Relaxed structures from a DFT study of atomic H adsorbed on Co/Si-terminated CoSi(100) precovered with 12.8 Si per nm²

They can include metastable forms and reference structures, such as a clean host or a free molecule. Learned potentials proposed many of the starting structures, and made any amorphous part.

A slab (Co48HSi63), relaxed in rev-vdW-DF2 with the first 48 atoms held:
112
Lattice="12.4992 0 0 -3.1248 9.3744 0 0 0 25" pbc="T T F"
Co 0 2.219 6
Co 6.25 2.219 6
Co 3.125 5.344 6
Co 9.374 5.344 6
Co 0 8.469 6
Co 6.25 8.469 6
Si 0.983 0 6.055
Si 7.232 0 6.055
Si 4.107 3.125 6.055
Si 10.357 3.125 6.055
Si 0.983 6.25 6.055
Si 7.232 6.25 6.055
Si 4.687 0.58 6.874
Si 10.937 0.58 6.874
Co 2.468 1.562 6.929
Co 8.718 1.562 6.929
Si 1.562 3.704 6.874
Si 7.812 3.704 6.874
Co -0.657 4.687 6.929
Co 5.593 4.687 6.929
Si -1.562 6.829 6.874
Si 4.687 6.829 6.874
Co 2.468 7.812 6.929
Co 8.718 7.812 6.929
Co 4.687 2.468 8.21
Co 10.937 2.468 8.21
Co 1.562 5.593 8.21
Co 7.812 5.593 8.21
Co -1.562 8.718 8.21
Co 4.687 8.718 8.21
Si 0.58 1.562 8.264
Si 6.829 1.562 8.264
Si 3.704 4.687 8.264
Si 9.954 4.687 8.264
Si 0.58 7.812 8.264
Si 6.829 7.812 8.264
Co 5.344 0 9.139
Co 11.594 0 9.139
Si 3.125 0.983 9.084
Si 9.374 0.983 9.084
Co 2.219 3.125 9.139
Co 8.469 3.125 9.139
Si 0 4.107 9.084
Si 6.25 4.107 9.084
Co -0.906 6.25 9.139
Co 5.344 6.25 9.139
Si 3.125 7.232 9.084
Si 9.374 7.232 9.084
Co 0.034 2.219 10.41
Co 6.233 2.23 10.434
Co 3.153 5.338 10.413
Co 9.361 5.353 10.426
Co 0.003 8.488 10.415
Co 6.275 8.463 10.408
Si 0.985 0.003 10.508
Si 7.234 0.008 10.459
Si 4.099 3.109 10.54
Si 10.364 3.135 10.458
Si 7.228 6.239 10.522
Si 0.986 6.261 10.456
Si 4.676 0.562 11.325
Si 10.967 0.568 11.277
Co 8.717 1.565 11.296
Si 1.584 3.695 11.286
Si 7.801 3.687 11.316
Co -0.663 4.702 11.3
Si -1.579 6.819 11.309
Si 4.714 6.814 11.28
Co 2.462 7.814 11.298
Co 2.456 1.553 11.424
Co 5.582 4.667 11.425
Co 8.707 7.797 11.4
Co 10.976 2.465 12.533
Co 1.595 5.598 12.535
Co 4.73 8.713 12.535
Co -1.552 8.664 12.607
Co 4.668 2.35 12.725
Co 7.823 5.502 12.69
Si 0.596 1.539 12.844
Si 6.868 1.535 12.787
Si 3.709 4.672 12.816
Si 9.993 4.671 12.784
Si 0.597 7.817 12.805
Si 6.843 7.796 12.8
Si 9.447 0.907 13.393
Si 0.051 4.054 13.396
Si 3.189 7.16 13.383
Co 8.55 3.019 13.518
Co -0.851 6.183 13.524
Co 2.318 9.263 13.525
Co 8.468 9.344 13.545
Co 2.199 3.123 13.562
Co 5.338 6.238 13.565
Si 3.141 0.834 13.739
Si 6.312 4.015 13.656
Si 9.463 7.191 13.674
Si 4.944 2.708 15.084
Si 8.055 5.857 15.059
Si 0.058 0.755 15.469
Si 6.199 0.769 15.544
Si 8.468 1.71 15.537
Si 9.311 3.925 15.537
Si -0.127 7.133 15.468
Si 2.205 7.932 15.534
Si 0.832 3.08 15.552
Si 3.044 3.954 15.606
Si -0.916 4.872 15.556
Si 3.992 6.201 15.551
Si 6.181 7.125 15.599
Si 7.157 9.363 15.58
Si -0.893 9.328 15.85
H 2.805 0.511 17.13

A slab (Co48HSi63), relaxed in rev-vdW-DF2 with the first 48 atoms held:
112
Lattice="12.4992 0 0 -3.1248 9.3744 0 0 0 25" pbc="T T F"
Co 0 2.219 6
Co 6.25 2.219 6
Co 3.125 5.344 6
Co 9.374 5.344 6
Co 0 8.469 6
Co 6.25 8.469 6
Si 0.983 0 6.055
Si 7.232 0 6.055
Si 4.107 3.125 6.055
Si 10.357 3.125 6.055
Si 0.983 6.25 6.055
Si 7.232 6.25 6.055
Si 4.687 0.58 6.874
Si 10.937 0.58 6.874
Co 2.468 1.562 6.929
Co 8.718 1.562 6.929
Si 1.562 3.704 6.874
Si 7.812 3.704 6.874
Co -0.657 4.687 6.929
Co 5.593 4.687 6.929
Si -1.562 6.829 6.874
Si 4.687 6.829 6.874
Co 2.468 7.812 6.929
Co 8.718 7.812 6.929
Co 4.687 2.468 8.21
Co 10.937 2.468 8.21
Co 1.562 5.593 8.21
Co 7.812 5.593 8.21
Co -1.562 8.718 8.21
Co 4.687 8.718 8.21
Si 0.58 1.562 8.264
Si 6.829 1.562 8.264
Si 3.704 4.687 8.264
Si 9.954 4.687 8.264
Si 0.58 7.812 8.264
Si 6.829 7.812 8.264
Co 5.344 0 9.139
Co 11.594 0 9.139
Si 3.125 0.983 9.084
Si 9.374 0.983 9.084
Co 2.219 3.125 9.139
Co 8.469 3.125 9.139
Si 0 4.107 9.084
Si 6.25 4.107 9.084
Co -0.906 6.25 9.139
Co 5.344 6.25 9.139
Si 3.125 7.232 9.084
Si 9.374 7.232 9.084
Co 0.034 2.22 10.419
Co 6.239 2.232 10.424
Co 3.155 5.332 10.416
Co 9.368 5.356 10.429
Co -0.014 8.468 10.424
Co 6.278 8.465 10.413
Si 7.236 0.008 10.454
Si 4.105 3.121 10.508
Si 10.365 3.136 10.459
Si 0.989 6.249 10.462
Si 7.233 6.25 10.515
Si -2.146 9.372 10.52
Si 4.667 0.555 11.3
Si 10.964 0.575 11.284
Co 8.717 1.572 11.287
Si 1.605 3.683 11.304
Si 7.8 3.696 11.306
Co -0.651 4.693 11.304
Si -1.578 6.82 11.309
Si 4.711 6.823 11.282
Co 2.465 7.808 11.298
Co 2.449 1.551 11.415
Co 5.591 4.688 11.401
Co 8.704 7.81 11.418
Co 10.984 2.472 12.543
Co 4.717 8.723 12.538
Co 4.704 2.382 12.64
Co 1.609 5.577 12.558
Co 7.821 5.516 12.677
Co -1.562 8.64 12.684
Si 6.863 1.536 12.764
Si 0.604 1.568 12.83
Si 3.722 4.682 12.779
Si 9.991 4.66 12.789
Si 0.611 7.779 12.775
Si 6.831 7.817 12.803
Si 9.419 0.936 13.383
Si 0.06 4.065 13.399
Si 3.181 7.177 13.401
Co 8.516 3.034 13.513
Co -0.854 6.167 13.517
Co 2.271 9.278 13.512
Co 11.565 0.011 13.592
Si 3.176 0.88 13.633
Si 6.294 4.034 13.619
Co 5.329 6.261 13.595
Si 9.419 7.155 13.643
Co 2.272 3.128 13.734
Si 4.756 2.798 14.953
Si 7.963 5.896 15.048
Si -1.41 9.017 15.062
Si 6.032 0.868 15.526
Si 8.352 1.75 15.52
Si 0.732 3.163 15.546
Si 9.2 3.957 15.543
Si -1.024 4.891 15.517
Si 2.147 8.001 15.542
Si 10.163 0.018 15.572
Si -0.151 0.916 15.646
Si 3.945 6.261 15.583
Si -0.148 7.088 15.552
Si 6.121 7.162 15.666
Si 3.015 4.053 15.924
H 3.12 3.658 17.374

A slab (Co48HSi63), relaxed in rev-vdW-DF2 with the first 48 atoms held:
112
Lattice="12.4992 0 0 -3.1248 9.3744 0 0 0 25" pbc="T T F"
Co 0 2.219 6
Co 6.25 2.219 6
Co 3.125 5.344 6
Co 9.374 5.344 6
Co 0 8.469 6
Co 6.25 8.469 6
Si 0.983 0 6.055
Si 7.232 0 6.055
Si 4.107 3.125 6.055
Si 10.357 3.125 6.055
Si 0.983 6.25 6.055
Si 7.232 6.25 6.055
Si 4.687 0.58 6.874
Si 10.937 0.58 6.874
Co 2.468 1.562 6.929
Co 8.718 1.562 6.929
Si 1.562 3.704 6.874
Si 7.812 3.704 6.874
Co -0.657 4.687 6.929
Co 5.593 4.687 6.929
Si -1.562 6.829 6.874
Si 4.687 6.829 6.874
Co 2.468 7.812 6.929
Co 8.718 7.812 6.929
Co 4.687 2.468 8.21
Co 10.937 2.468 8.21
Co 1.562 5.593 8.21
Co 7.812 5.593 8.21
Co -1.562 8.718 8.21
Co 4.687 8.718 8.21
Si 0.58 1.562 8.264
Si 6.829 1.562 8.264
Si 3.704 4.687 8.264
Si 9.954 4.687 8.264
Si 0.58 7.812 8.264
Si 6.829 7.812 8.264
Co 5.344 0 9.139
Co 11.594 0 9.139
Si 3.125 0.983 9.084
Si 9.374 0.983 9.084
Co 2.219 3.125 9.139
Co 8.469 3.125 9.139
Si 0 4.107 9.084
Si 6.25 4.107 9.084
Co -0.906 6.25 9.139
Co 5.344 6.25 9.139
Si 3.125 7.232 9.084
Si 9.374 7.232 9.084
Co 0.028 2.209 10.414
Co 6.238 2.229 10.427
Co 3.153 5.335 10.414
Co 9.364 5.362 10.434
Co -0.02 8.469 10.437
Co 6.282 8.454 10.418
Si 7.239 0.006 10.451
Si 4.106 3.122 10.514
Si 10.363 3.134 10.454
Si 7.233 6.248 10.523
Si 0.987 6.253 10.455
Si -2.146 9.362 10.523
Si 4.678 0.568 11.292
Si 10.959 0.57 11.277
Co 8.713 1.571 11.289
Si 1.589 3.688 11.28
Si 7.799 3.692 11.31
Co -0.663 4.696 11.295
Si -1.562 6.83 11.325
Si 4.709 6.818 11.278
Co 2.455 7.819 11.294
Co 2.447 1.544 11.405
Co 5.584 4.68 11.425
Co 8.736 7.812 11.446
Co 10.968 2.463 12.539
Co 1.592 5.583 12.541
Co 4.706 8.716 12.537
Co 4.688 2.376 12.68
Co 7.805 5.502 12.698
Si 0.577 1.544 12.833
Si 6.856 1.53 12.769
Si 9.981 4.649 12.769
Si 3.702 4.669 12.804
Si 0.608 7.772 12.789
Si 6.816 7.797 12.807
Co -1.558 8.664 12.797
Si 9.415 0.917 13.375
Si 0.059 4.029 13.373
Si 3.172 7.164 13.378
Co 8.524 3.017 13.528
Co -0.845 6.13 13.529
Co 2.262 9.271 13.53
Si 3.186 0.885 13.577
Co 2.205 3.096 13.59
Co 5.308 6.242 13.582
Si 9.398 7.11 13.64
Co 8.414 9.365 13.58
Si 6.295 4.019 13.652
Si 4.902 2.737 15.066
Si 8.03 5.835 15.085
Si -1.463 8.809 15.133
H 2.83 0.587 15.288
Si 6.133 0.794 15.55
Si 8.408 1.698 15.528
Si 0.851 3.055 15.549
Si -0.951 4.785 15.522
Si 2.179 7.955 15.533
Si 7.057 9.324 15.549
Si 9.267 3.896 15.559
Si 3.954 6.204 15.556
Si -0.074 6.971 15.575
Si 6.146 7.08 15.64
Si -0.135 0.827 15.655
Si 3.025 3.962 15.665
